Relaxed structures from a DFT study of SiF2I adsorbed on Si-terminated NbSi2(10-12)

They can include metastable forms and reference structures, such as a clean host or a free molecule. Learned potentials proposed many of the starting structures, and made any amorphous part.

A slab (F2INb27Si61), relaxed in rev-vdW-DF2 with the first 45 atoms held:
91
Lattice="14.3393 0 0 -4.658 10.7008 0 0 0 22.5" pbc="T T F"
Si 10.837 1.617 6
Si 6.56 2.243 6.037
Si -0.275 5.184 6
Si 9.787 5.81 6.037
Si 2.952 8.751 6
Si -1.325 9.377 6.037
Si 13.782 0.504 6.487
Si 2.67 4.071 6.487
Si 5.897 7.638 6.487
Nb 8.364 0.541 6.881
Si 4.105 1.081 6.863
Nb 11.592 4.108 6.881
Si 7.332 4.648 6.863
Nb 0.479 7.674 6.881
Si 10.559 8.215 6.863
Nb 0.284 2.986 7.313
Nb 3.511 6.553 7.313
Nb 6.738 10.12 7.313
Nb 1.702 0.082 7.744
Nb 4.929 3.648 7.744
Nb 8.156 7.215 7.744
Si 9.119 3.031 7.763
Si -1.993 6.598 7.763
Si 1.234 10.165 7.763
Si 12.238 1.901 8.138
Si 1.126 5.468 8.138
Si 4.353 9.035 8.138
Si 6.803 2.023 8.588
Si 2.526 2.649 8.626
Si 10.03 5.59 8.588
Si 5.753 6.216 8.626
Si -1.082 9.157 8.588
Si 8.981 9.783 8.626
Si 9.748 0.911 9.076
Si -1.364 4.478 9.076
Si 1.863 8.045 9.076
Nb 4.331 0.947 9.47
Si 0.071 1.487 9.451
Nb 7.558 4.514 9.47
Si 3.298 5.054 9.451
Nb 10.785 8.081 9.47
Si 6.525 8.621 9.451
Nb 10.589 3.393 9.901
Nb -0.523 6.96 9.901
Nb 2.704 10.526 9.901
Nb 12.008 0.49 10.309
Si 5.108 3.436 10.343
Nb 0.883 4.065 10.303
Si 8.314 6.99 10.322
Nb 4.123 7.625 10.315
Si -2.806 10.553 10.325
Si 8.211 2.32 10.731
Si 11.441 5.872 10.709
Si 0.332 9.438 10.711
Si 2.693 2.411 11.187
Si 12.836 3.067 11.177
Si 1.714 6.633 11.182
Si 4.959 10.196 11.159
Si 5.947 5.981 11.256
Si 9.185 9.564 11.259
Si 5.715 1.347 11.719
Si 8.929 4.889 11.706
Si -2.179 8.459 11.713
Nb 0.305 1.381 12.036
Nb 3.511 4.942 12.024
Nb 6.769 8.509 12.038
Si 10.481 1.879 12.19
Si -0.654 5.46 12.209
Si 2.582 8.996 12.197
Nb 3.353 0.212 12.421
Nb 9.813 7.336 12.413
Nb 6.566 3.779 12.508
Si 12.276 0.226 12.945
Nb 7.991 0.855 12.885
Si 1.155 3.774 12.939
Nb 11.189 4.447 12.862
Nb 0.077 8.002 12.863
Si 4.374 7.304 12.962
Si 4.091 2.66 13.172
Si 7.445 6.236 13.191
Si -3.678 9.768 13.216
Si 4.917 9.665 13.527
Si 1.015 10.37 13.523
Si 12.82 2.608 13.576
Si 8.98 3.266 13.576
Si 1.664 6.134 13.58
Si -2.196 6.859 13.603
Si 7.67 1.198 15.416
I 5.943 3.303 15.517
F 6.924 0.165 16.412
F 8.811 1.776 16.405

A slab (F2INb27Si61), relaxed in rev-vdW-DF2 with the first 45 atoms held:
91
Lattice="14.3393 0 0 -4.658 10.7008 0 0 0 22.5" pbc="T T F"
Si 10.837 1.617 6
Si 6.56 2.243 6.037
Si -0.275 5.184 6
Si 9.787 5.81 6.037
Si 2.952 8.751 6
Si -1.325 9.377 6.037
Si 13.782 0.504 6.487
Si 2.67 4.071 6.487
Si 5.897 7.638 6.487
Nb 8.364 0.541 6.881
Si 4.105 1.081 6.863
Nb 11.592 4.108 6.881
Si 7.332 4.648 6.863
Nb 0.479 7.674 6.881
Si 10.559 8.215 6.863
Nb 0.284 2.986 7.313
Nb 3.511 6.553 7.313
Nb 6.738 10.12 7.313
Nb 1.702 0.082 7.744
Nb 4.929 3.648 7.744
Nb 8.156 7.215 7.744
Si 9.119 3.031 7.763
Si -1.993 6.598 7.763
Si 1.234 10.165 7.763
Si 12.238 1.901 8.138
Si 1.126 5.468 8.138
Si 4.353 9.035 8.138
Si 6.803 2.023 8.588
Si 2.526 2.649 8.626
Si 10.03 5.59 8.588
Si 5.753 6.216 8.626
Si -1.082 9.157 8.588
Si 8.981 9.783 8.626
Si 9.748 0.911 9.076
Si -1.364 4.478 9.076
Si 1.863 8.045 9.076
Nb 4.331 0.947 9.47
Si 0.071 1.487 9.451
Nb 7.558 4.514 9.47
Si 3.298 5.054 9.451
Nb 10.785 8.081 9.47
Si 6.525 8.621 9.451
Nb 10.589 3.393 9.901
Nb -0.523 6.96 9.901
Nb 2.704 10.526 9.901
Nb 12.009 0.495 10.313
Si 5.079 3.425 10.314
Nb 0.891 4.062 10.309
Si 8.316 6.999 10.314
Nb 4.122 7.629 10.317
Si -2.802 10.558 10.313
Si 8.223 2.303 10.704
Si 11.444 5.883 10.721
Si 0.325 9.428 10.702
Si 2.726 2.435 11.235
Si 12.84 3.061 11.153
Si 5.957 6.006 11.225
Si 1.725 6.629 11.18
Si 4.964 10.196 11.151
Si 9.181 9.572 11.261
Si 5.714 1.329 11.706
Si 8.95 4.925 11.712
Si -2.177 8.472 11.704
Nb 0.32 1.379 12.032
Nb 3.539 4.95 12.037
Nb 6.77 8.511 12.038
Si 10.481 1.896 12.204
Si -0.655 5.453 12.196
Si 2.562 9.007 12.195
Nb 3.35 0.217 12.399
Nb 6.554 3.792 12.396
Nb 9.812 7.349 12.397
Nb 7.98 0.85 12.874
Si 1.169 3.781 12.944
Nb 11.207 4.448 12.892
Nb 0.076 8.001 12.86
Si 12.279 0.228 12.956
Si 4.39 7.308 12.968
Si 4.177 2.651 13.193
Si 7.353 6.226 13.213
Si -3.677 9.771 13.211
Si 12.89 2.625 13.535
Si 8.824 3.189 13.511
Si 4.882 9.631 13.51
Si 1.669 6.138 13.578
Si -2.195 6.878 13.584
Si 0.952 10.376 13.565
Si 7.307 0.859 15.27
I 9.922 4.251 15.572
F 6.548 2.001 16.109
F 2.935 10.458 16.407

A slab (F2INb27Si61), relaxed in rev-vdW-DF2 with the first 45 atoms held:
91
Lattice="14.3393 0 0 -4.658 10.7008 0 0 0 22.5" pbc="T T F"
Si 10.837 1.617 6
Si 6.56 2.243 6.037
Si -0.275 5.184 6
Si 9.787 5.81 6.037
Si 2.952 8.751 6
Si -1.325 9.377 6.037
Si 13.782 0.504 6.487
Si 2.67 4.071 6.487
Si 5.897 7.638 6.487
Nb 8.364 0.541 6.881
Si 4.105 1.081 6.863
Nb 11.592 4.108 6.881
Si 7.332 4.648 6.863
Nb 0.479 7.674 6.881
Si 10.559 8.215 6.863
Nb 0.284 2.986 7.313
Nb 3.511 6.553 7.313
Nb 6.738 10.12 7.313
Nb 1.702 0.082 7.744
Nb 4.929 3.648 7.744
Nb 8.156 7.215 7.744
Si 9.119 3.031 7.763
Si -1.993 6.598 7.763
Si 1.234 10.165 7.763
Si 12.238 1.901 8.138
Si 1.126 5.468 8.138
Si 4.353 9.035 8.138
Si 6.803 2.023 8.588
Si 2.526 2.649 8.626
Si 10.03 5.59 8.588
Si 5.753 6.216 8.626
Si -1.082 9.157 8.588
Si 8.981 9.783 8.626
Si 9.748 0.911 9.076
Si -1.364 4.478 9.076
Si 1.863 8.045 9.076
Nb 4.331 0.947 9.47
Si 0.071 1.487 9.451
Nb 7.558 4.514 9.47
Si 3.298 5.054 9.451
Nb 10.785 8.081 9.47
Si 6.525 8.621 9.451
Nb 10.589 3.393 9.901
Nb -0.523 6.96 9.901
Nb 2.704 10.526 9.901
Nb 12.006 0.5 10.303
Si 5.082 3.424 10.327
Nb 0.896 4.062 10.311
Si 8.306 6.992 10.319
Nb 4.119 7.626 10.309
Si -2.796 10.568 10.324
Si 8.219 2.302 10.712
Si 11.451 5.881 10.703
Si 0.335 9.438 10.713
Si 12.858 3.089 11.149
Si 1.722 6.638 11.186
Si 9.177 9.567 11.245
Si 4.948 10.197 11.182
Si 2.727 2.436 11.261
Si 5.952 5.996 11.254
Si 5.71 1.327 11.712
Si 8.944 4.902 11.71
Si -2.17 8.479 11.685
Nb 0.302 1.382 12.042
Nb 3.536 4.95 12.041
Nb 6.759 8.506 12.036
Si 10.464 1.872 12.229
Si -0.646 5.473 12.213
Si 2.576 9.035 12.22
Nb 3.358 0.208 12.411
Nb 6.593 3.773 12.413
Nb 9.811 7.347 12.389
Si 12.271 0.173 12.906
Nb 7.971 0.883 12.871
Nb 11.226 4.456 12.881
Si 4.379 7.355 12.945
Nb 0.074 8.023 12.871
Si 1.153 3.796 12.951
Si 4.203 2.638 13.214
Si 7.422 6.197 13.21
Si -3.683 9.762 13.206
Si 12.766 2.474 13.586
Si 8.92 3.289 13.583
Si 1.698 6.174 13.584
Si -2.204 6.887 13.588
Si 4.921 9.727 13.581
Si 1.031 10.436 13.608
Si 11.766 4.527 15.386
F -1.225 5.182 15.996
I 12.55 2.004 16.241
F 10.682 4.834 16.536

A slab (F2INb27Si61), relaxed in rev-vdW-DF2 with the first 45 atoms held:
91
Lattice="14.3393 0 0 -4.658 10.7008 0 0 0 22.5" pbc="T T F"
Si 10.837 1.617 6
Si 6.56 2.243 6.037
Si -0.275 5.184 6
Si 9.787 5.81 6.037
Si 2.952 8.751 6
Si -1.325 9.377 6.037
Si 13.782 0.504 6.487
Si 2.67 4.071 6.487
Si 5.897 7.638 6.487
Nb 8.364 0.541 6.881
Si 4.105 1.081 6.863
Nb 11.592 4.108 6.881
Si 7.332 4.648 6.863
Nb 0.479 7.674 6.881
Si 10.559 8.215 6.863
Nb 0.284 2.986 7.313
Nb 3.511 6.553 7.313
Nb 6.738 10.12 7.313
Nb 1.702 0.082 7.744
Nb 4.929 3.648 7.744
Nb 8.156 7.215 7.744
Si 9.119 3.031 7.763
Si -1.993 6.598 7.763
Si 1.234 10.165 7.763
Si 12.238 1.901 8.138
Si 1.126 5.468 8.138
Si 4.353 9.035 8.138
Si 6.803 2.023 8.588
Si 2.526 2.649 8.626
Si 10.03 5.59 8.588
Si 5.753 6.216 8.626
Si -1.082 9.157 8.588
Si 8.981 9.783 8.626
Si 9.748 0.911 9.076
Si -1.364 4.478 9.076
Si 1.863 8.045 9.076
Nb 4.331 0.947 9.47
Si 0.071 1.487 9.451
Nb 7.558 4.514 9.47
Si 3.298 5.054 9.451
Nb 10.785 8.081 9.47
Si 6.525 8.621 9.451
Nb 10.589 3.393 9.901
Nb -0.523 6.96 9.901
Nb 2.704 10.526 9.901
Nb 12.004 0.492 10.309
Si 5.089 3.434 10.323
Nb 0.894 4.067 10.303
Si 8.31 6.991 10.327
Nb 4.123 7.629 10.311
Si -2.806 10.559 10.319
Si 8.22 2.304 10.713
Si 11.446 5.869 10.712
Si 0.338 9.448 10.703
Si 1.746 6.657 11.149
Si 2.723 2.433 11.245
Si 12.833 3.064 11.182
Si 4.949 10.205 11.187
Si 5.955 6.002 11.261
Si 9.179 9.563 11.254
Si 5.715 1.346 11.685
Si 8.937 4.894 11.712
Si -2.169 8.469 11.71
Nb 0.305 1.372 12.036
Nb 3.528 4.949 12.042
Nb 6.763 8.517 12.041
Si 10.462 1.902 12.22
Si -0.648 5.439 12.23
Si 2.581 9.04 12.212
Nb 3.357 0.213 12.389
Nb 6.585 3.775 12.411
Nb 9.82 7.34 12.413
Si 12.265 0.221 12.945
Nb 7.959 0.888 12.871
Si 1.159 3.74 12.906
Nb 11.198 4.45 12.871
Nb 0.114 8.024 12.882
Si 4.38 7.363 12.95
Si 4.202 2.628 13.206
Si 7.43 6.204 13.214
Si -3.69 9.764 13.21
Si 12.806 2.594 13.581
Si 8.916 3.302 13.608
Si 1.654 6.041 13.587
Si -2.192 6.856 13.584
Si 4.924 9.74 13.585
Si 1.023 10.455 13.588
Si 0.648 8.098 15.387
F 1.99 8.76 16.003
I 1.454 5.574 16.239
F -0.44 8.389 16.536
